Relaxed structures from a DFT study of the D023 Al3Zr(114) / 7.7 O atoms per nm² / D023 Al3Zr(114) junction

They can include metastable forms and reference structures, such as a clean host or a free molecule. Learned potentials proposed many of the starting structures, and made any amorphous part.

One of the parted halves (Al60O4Zr20), relaxed in r2SCAN with the first 32 atoms held:
84
Lattice="10.6865 0 0 2.9968 10.9143 0 0 0 35" pbc="T T F"
Al 10.311 0.053 25.846
Zr 5.422 1.396 25.791
Al 11.809 5.51 25.846
Zr 6.921 6.853 25.791
Al 2.476 0.737 25.85
Al 8.194 2.102 25.85
Zr 10.966 2.808 25.91
Al 3.225 3.466 25.85
Al 6.077 4.15 25.855
Al 8.943 4.83 25.85
Al 3.975 6.194 25.85
Al 9.693 7.559 25.85
Zr 12.464 8.265 25.91
Al 4.724 8.923 25.85
Al 7.576 9.607 25.855
Al 10.442 10.287 25.85
Al 3.975 0.326 28.215
Al 6.827 1.01 28.22
Al 9.693 1.69 28.215
Al 1.872 2.37 28.21
Al 4.724 3.054 28.215
Zr 7.67 3.713 28.156
Al 10.442 4.419 28.215
Al 5.473 5.783 28.215
Al 8.325 6.467 28.22
Al 11.191 7.147 28.215
Al 3.37 7.828 28.21
Al 6.222 8.512 28.215
Zr 9.168 9.17 28.156
Al 11.94 9.876 28.215
Zr 2.527 5.125 28.274
Zr 4.026 10.582 28.274
O 10.85 4.074 17.911
O 11.627 7.074 17.942
O 12.27 9.62 17.873
O 9.061 6.178 17.988
Al 2.911 0.61 18.464
Al 0.784 2.496 18.538
Al 2.318 8.081 18.5
Al 5.191 8.803 18.543
Al 3.71 3.303 18.599
Al 4.437 6.039 18.56
Al 7.883 9.543 18.594
Al 6.343 4.026 18.658
Al 10.786 10.247 18.747
Zr 3.11 10.781 18.73
Al 9.325 4.585 18.753
Zr 1.663 5.276 18.788
Al 10.073 7.432 18.771
Zr 5.697 1.303 18.893
Al 8.555 1.906 18.869
Zr 7.193 6.76 18.883
Zr 2.383 2.241 21.033
Zr 3.865 7.698 20.992
Al 4.397 0.185 21.057
Al 7.299 0.877 21.15
Al 10.167 1.572 21.114
Al 5.152 2.937 21.087
Zr 7.962 3.655 21.14
Al 3.107 4.97 21.148
Al 5.872 5.656 21.098
Al 6.638 8.406 21.081
Zr 9.47 9.048 21.103
Al 4.597 10.436 21.082
Al 10.915 4.318 21.207
Al 8.768 6.335 21.196
Al 11.658 6.982 21.195
Al 12.404 9.767 21.165
Zr 4.674 4.531 23.41
Zr 6.166 10 23.381
Al 0.963 1.154 23.479
Al 3.799 1.839 23.504
Al 6.683 2.516 23.477
Al 9.568 3.19 23.466
Al 1.723 3.874 23.501
Al 7.425 5.244 23.48
Al 2.479 6.617 23.5
Al 5.303 7.3 23.488
Al 8.174 7.979 23.468
Al 11.062 8.647 23.464
Al 3.214 9.334 23.48
Al 8.927 10.692 23.471
Zr 8.695 0.495 23.569
Zr 10.197 5.952 23.584

One of the parted halves (Al60O6Zr20), relaxed in r2SCAN with the first 32 atoms held:
86
Lattice="10.6865 0 0 2.9968 10.9143 0 0 0 35" pbc="T T F"
Zr 3.944 4.786 6.5
Zr 5.442 10.243 6.5
Al 5.217 0.035 6.559
Zr 7.989 0.741 6.619
Al 10.935 1.399 6.559
Al 3.1 2.083 6.564
Al 5.966 2.763 6.559
Al 8.832 3.443 6.555
Al 11.684 4.128 6.559
Al 6.716 5.492 6.559
Zr 9.487 6.198 6.619
Al 12.433 6.856 6.559
Al 4.599 7.54 6.564
Al 7.465 8.22 6.559
Al 10.331 8.901 6.555
Al 13.183 9.585 6.559
Al 9.581 0.303 8.919
Al 1.747 0.987 8.924
Zr 4.693 1.646 8.865
Al 7.465 2.352 8.924
Al 2.496 3.716 8.924
Al 5.348 4.4 8.929
Al 8.214 5.08 8.924
Al 11.08 5.761 8.919
Al 3.245 6.445 8.924
Zr 6.191 7.103 8.865
Al 8.963 7.809 8.924
Al 3.994 9.173 8.924
Al 6.846 9.857 8.929
Al 9.712 10.538 8.924
Zr 10.237 3.058 8.983
Zr 11.735 8.515 8.983
Zr 6.974 3.953 11.206
Zr 8.461 9.412 11.204
Al 3.238 0.578 11.281
Al 6.069 1.272 11.293
Al 8.991 1.942 11.308
Al 1.159 2.621 11.293
Al 3.997 3.305 11.296
Al 9.742 4.662 11.295
Al 4.756 6.031 11.289
Al 7.584 6.715 11.299
Al 10.488 7.389 11.295
Al 2.652 8.074 11.295
Al 5.491 8.767 11.281
Al 11.231 10.114 11.295
Zr 1.813 5.372 11.38
Zr 3.288 10.835 11.382
Zr 7.671 0.813 13.549
Al 4.724 0.154 13.565
Al 5.486 2.916 13.613
Al 6.23 5.621 13.604
Zr 9.223 6.27 13.554
Al 6.964 8.363 13.593
Al 8.353 3.585 13.722
Al 11.24 4.243 13.68
Al 3.34 4.955 13.734
Al 11.991 6.972 13.705
Al 9.847 9.004 13.652
Al 12.726 9.716 13.722
Al 4.834 10.416 13.689
Al 10.472 1.513 13.753
Zr 2.578 2.232 13.767
Zr 4.053 7.694 13.776
Al 8.501 7.954 15.913
Al 9.305 10.634 15.878
Al 7.074 2.548 15.961
Zr 4.934 4.562 15.992
Al 7.727 5.246 15.992
Zr 11.423 8.505 16.043
Zr 6.402 10.067 16.002
Al 1.272 1.034 16.08
Zr 10.001 3.212 16.121
Al 9.18 0.374 16.216
Al 4.353 1.915 16.195
Al 5.774 7.286 16.208
Al 3.617 9.382 16.19
Al 2.332 3.781 16.379
Al 3.045 6.525 16.372
O 4.898 0.349 16.903
O 8.542 1.94 16.927
O 11.493 4.306 17.144
O 9.122 4.931 17.097
O 9.812 7.496 17.068
Al 10.631 5.903 17.184
O 12.173 6.849 17.18

One of the parted halves (Al60O3Zr20), relaxed in r2SCAN with the first 32 atoms held:
83
Lattice="10.6865 0 0 2.9968 10.9143 0 0 0 35" pbc="T T F"
Al 10.311 0.053 25.846
Zr 5.422 1.396 25.791
Al 11.809 5.51 25.846
Zr 6.921 6.853 25.791
Al 2.476 0.737 25.85
Al 8.194 2.102 25.85
Zr 10.966 2.808 25.91
Al 3.225 3.466 25.85
Al 6.077 4.15 25.855
Al 8.943 4.83 25.85
Al 3.975 6.194 25.85
Al 9.693 7.559 25.85
Zr 12.464 8.265 25.91
Al 4.724 8.923 25.85
Al 7.576 9.607 25.855
Al 10.442 10.287 25.85
Al 3.975 0.326 28.215
Al 6.827 1.01 28.22
Al 9.693 1.69 28.215
Al 1.872 2.37 28.21
Al 4.724 3.054 28.215
Zr 7.67 3.713 28.156
Al 10.442 4.419 28.215
Al 5.473 5.783 28.215
Al 8.325 6.467 28.22
Al 11.191 7.147 28.215
Al 3.37 7.828 28.21
Al 6.222 8.512 28.215
Zr 9.168 9.17 28.156
Al 11.94 9.876 28.215
Zr 2.527 5.125 28.274
Zr 4.026 10.582 28.274
O 10.861 4.14 17.92
O 11.698 7.179 17.921
O 9.112 6.261 18.005
Al 2.893 0.628 18.458
Al 5.141 8.807 18.473
Al 0.759 2.554 18.559
Al 3.716 3.344 18.609
Al 6.368 4.04 18.64
Al 4.455 6.058 18.614
Al 2.333 8.237 18.56
Al 7.852 9.563 18.63
Zr 3.118 10.835 18.713
Al 9.338 4.648 18.76
Zr 1.673 5.364 18.787
Al 10.131 7.53 18.761
Zr 5.687 1.314 18.884
Al 8.612 1.893 18.868
Zr 7.215 6.786 18.871
Al 10.916 10.253 18.879
Zr 2.387 2.244 21.026
Zr 3.878 7.682 21.036
Al 4.592 10.43 21.048
Al 4.396 0.2 21.06
Al 7.295 0.888 21.141
Al 10.173 1.567 21.12
Al 5.163 2.947 21.079
Zr 7.975 3.666 21.133
Al 5.886 5.66 21.096
Al 6.633 8.416 21.076
Zr 9.448 9.065 21.128
Al 12.419 9.745 21.124
Al 10.923 4.326 21.203
Al 3.106 4.972 21.151
Al 8.768 6.348 21.198
Al 11.657 6.991 21.205
Zr 4.677 4.53 23.411
Zr 6.158 10.005 23.376
Al 0.964 1.159 23.476
Al 3.797 1.84 23.5
Al 6.689 2.522 23.477
Al 9.571 3.193 23.464
Al 1.727 3.873 23.502
Al 7.428 5.247 23.477
Al 2.481 6.614 23.505
Al 5.311 7.301 23.493
Al 8.17 7.982 23.473
Al 11.061 8.65 23.464
Al 3.211 9.338 23.48
Al 8.924 10.698 23.472
Zr 8.698 0.498 23.565
Zr 10.197 5.953 23.582

One of the parted halves (Al60O8Zr20), relaxed in r2SCAN with the first 32 atoms held:
88
Lattice="10.6865 0 0 2.9968 10.9143 0 0 0 35" pbc="T T F"
Zr 3.944 4.786 6.5
Zr 5.442 10.243 6.5
Al 5.217 0.035 6.559
Zr 7.989 0.741 6.619
Al 10.935 1.399 6.559
Al 3.1 2.083 6.564
Al 5.966 2.763 6.559
Al 8.832 3.443 6.555
Al 11.684 4.128 6.559
Al 6.716 5.492 6.559
Zr 9.487 6.198 6.619
Al 12.433 6.856 6.559
Al 4.599 7.54 6.564
Al 7.465 8.22 6.559
Al 10.331 8.901 6.555
Al 13.183 9.585 6.559
Al 9.581 0.303 8.919
Al 1.747 0.987 8.924
Zr 4.693 1.646 8.865
Al 7.465 2.352 8.924
Al 2.496 3.716 8.924
Al 5.348 4.4 8.929
Al 8.214 5.08 8.924
Al 11.08 5.761 8.919
Al 3.245 6.445 8.924
Zr 6.191 7.103 8.865
Al 8.963 7.809 8.924
Al 3.994 9.173 8.924
Al 6.846 9.857 8.929
Al 9.712 10.538 8.924
Zr 10.237 3.058 8.983
Zr 11.735 8.515 8.983
Zr 6.977 3.952 11.217
Zr 8.455 9.407 11.2
Al 3.245 0.584 11.265
Al 6.076 1.265 11.294
Al 8.992 1.937 11.312
Al 1.151 2.625 11.286
Al 3.992 3.309 11.278
Al 9.739 4.654 11.306
Al 4.749 6.039 11.292
Al 7.586 6.713 11.297
Al 10.48 7.378 11.295
Al 2.65 8.078 11.299
Al 5.49 8.764 11.282
Al 11.229 10.109 11.29
Zr 1.81 5.374 11.376
Zr 3.296 10.841 11.38
Al 4.71 0.192 13.591
Zr 7.68 0.779 13.582
Al 5.488 2.913 13.555
Al 6.227 5.631 13.611
Zr 9.195 6.266 13.596
Al 6.986 8.382 13.571
Al 9.867 8.988 13.618
Al 12.717 9.683 13.648
Zr 2.574 2.261 13.739
Al 8.329 3.567 13.749
Al 11.234 4.243 13.681
Al 3.356 4.964 13.712
Al 11.976 6.955 13.695
Al 4.858 10.444 13.681
Al 10.49 1.492 13.779
Zr 4.051 7.719 13.813
Al 9.178 10.56 15.739
Al 7.779 5.147 15.949
Al 7.1 2.347 16.015
Zr 4.927 4.387 16.014
Al 8.484 7.891 16.014
Zr 6.356 9.905 16.021
Zr 11.379 8.512 16.066
Al 3.604 9.412 16.096
Al 9.221 0.474 16.15
Al 1.389 1.075 16.166
Zr 10.032 3.223 16.154
Al 4.122 1.627 16.295
Al 2.271 3.748 16.263
Al 3.038 6.427 16.327
Al 5.686 7.026 16.255
O 5.554 2.544 16.905
O 8.571 1.919 17
O 6.933 8.11 16.96
O 12.715 9.854 16.95
O 9.137 4.923 17.135
O 9.844 7.498 17.105
O 11.515 4.323 17.152
Al 10.652 5.898 17.195
O 12.206 6.854 17.154

One of the parted halves (Al60OZr20), relaxed in r2SCAN with the first 32 atoms held:
81
Lattice="10.6865 0 0 2.9968 10.9143 0 0 0 35" pbc="T T F"
Al 10.311 0.053 25.846
Zr 5.422 1.396 25.791
Al 11.809 5.51 25.846
Zr 6.921 6.853 25.791
Al 2.476 0.737 25.85
Al 8.194 2.102 25.85
Zr 10.966 2.808 25.91
Al 3.225 3.466 25.85
Al 6.077 4.15 25.855
Al 8.943 4.83 25.85
Al 3.975 6.194 25.85
Al 9.693 7.559 25.85
Zr 12.464 8.265 25.91
Al 4.724 8.923 25.85
Al 7.576 9.607 25.855
Al 10.442 10.287 25.85
Al 3.975 0.326 28.215
Al 6.827 1.01 28.22
Al 9.693 1.69 28.215
Al 1.872 2.37 28.21
Al 4.724 3.054 28.215
Zr 7.67 3.713 28.156
Al 10.442 4.419 28.215
Al 5.473 5.783 28.215
Al 8.325 6.467 28.22
Al 11.191 7.147 28.215
Al 3.37 7.828 28.21
Al 6.222 8.512 28.215
Zr 9.168 9.17 28.156
Al 11.94 9.876 28.215
Zr 2.527 5.125 28.274
Zr 4.026 10.582 28.274
O 3.903 1.817 17.688
Al 2.831 0.581 18.491
Al 3.616 3.422 18.5
Al 4.415 6.052 18.472
Al 5.18 8.824 18.474
Al 6.539 4.053 18.63
Al 12.841 8.162 18.622
Al 8.025 9.456 18.624
Al 11.271 2.723 18.726
Zr 5.667 1.328 18.798
Zr 1.617 5.383 18.779
Zr 3.117 10.824 18.782
Al 8.601 1.941 18.876
Al 9.372 4.744 18.877
Zr 7.229 6.769 18.873
Al 10.123 7.418 18.874
Al 10.888 10.206 18.877
Al 4.394 0.196 21.016
Al 5.15 2.952 21.018
Al 5.907 5.65 21.042
Zr 3.899 7.683 21.001
Al 6.666 8.407 21.04
Al 7.285 0.884 21.145
Zr 2.376 2.235 21.054
Al 3.063 4.985 21.111
Al 8.807 6.335 21.148
Al 11.672 7.013 21.139
Al 12.426 9.755 21.142
Al 4.566 10.429 21.105
Al 10.163 1.542 21.158
Zr 7.952 3.633 21.227
Al 10.918 4.303 21.157
Zr 9.46 9.093 21.223
Zr 4.674 4.534 23.371
Zr 6.175 9.993 23.371
Al 0.977 1.155 23.495
Al 3.813 1.838 23.489
Al 6.672 2.513 23.483
Al 9.575 3.188 23.48
Al 1.722 3.873 23.494
Al 7.426 5.249 23.488
Al 2.473 6.612 23.49
Al 5.295 7.3 23.492
Al 8.176 7.975 23.487
Al 11.08 8.647 23.474
Al 3.22 9.332 23.488
Al 8.924 10.71 23.483
Zr 8.695 0.496 23.575
Zr 10.194 5.955 23.579
